Relaxed crystal structures

Mg5VO6 (P-3m1), relaxed in r2SCAN+U:
{"group": "P-3m1", "cell": {"a": 2.977, "c": 14.713}, "sites": [["V", "1a", 0, 0, 0], ["Mg", "1b", 0, 0, 0.5], ["Mg", "2d", "1/3", "2/3", 0.8298], ["Mg", "2d", "1/3", "2/3", 0.3351], ["O", "2d", "1/3", "2/3", 0.0895], ["O", "2c", 0, 0, 0.2527], ["O", "2d", "1/3", "2/3", 0.5824]]}

Mg5VO6 (P4/mmm), relaxed in r2SCAN+U:
{"group": "P4/mmm", "cell": {"a": 2.992, "c": 12.674}, "sites": [["V", "1a", 0, 0, 0], ["O", "1c", 0.5, 0.5, 0], ["Mg", "2h", 0.5, 0.5, 0.1684], ["O", "2g", 0, 0, 0.1704], ["Mg", "2g", 0, 0, 0.3349], ["O", "2h", 0.5, 0.5, 0.3346], ["Mg", "1d", 0.5, 0.5, 0.5], ["O", "1b", 0, 0, 0.5]]}

Mg5VO6 (C2/m), relaxed in r2SCAN+U:
{"group": "C2/m", "cell": {"a": 5.163, "b": 8.943, "c": 9.943, "beta": 99.97}, "sites": [["Mg", "2a", 0, 0, 0], ["V", "4g", 0, 0.3333, 0], ["Mg", "4i", 0.7505, 0, 0.2523], ["Mg", "8j", 0.7509, 0.3332, 0.2523], ["Mg", "2d", 0, 0.5, 0.5], ["Mg", "4h", 0, 0.1664, 0.5], ["O", "4i", 0.3706, 0, 0.1304], ["O", "8j", 0.3799, 0.3365, 0.1304], ["O", "4i", 0.1259, 0, 0.377], ["O", "8j", 0.1252, 0.3332, 0.3758]]}
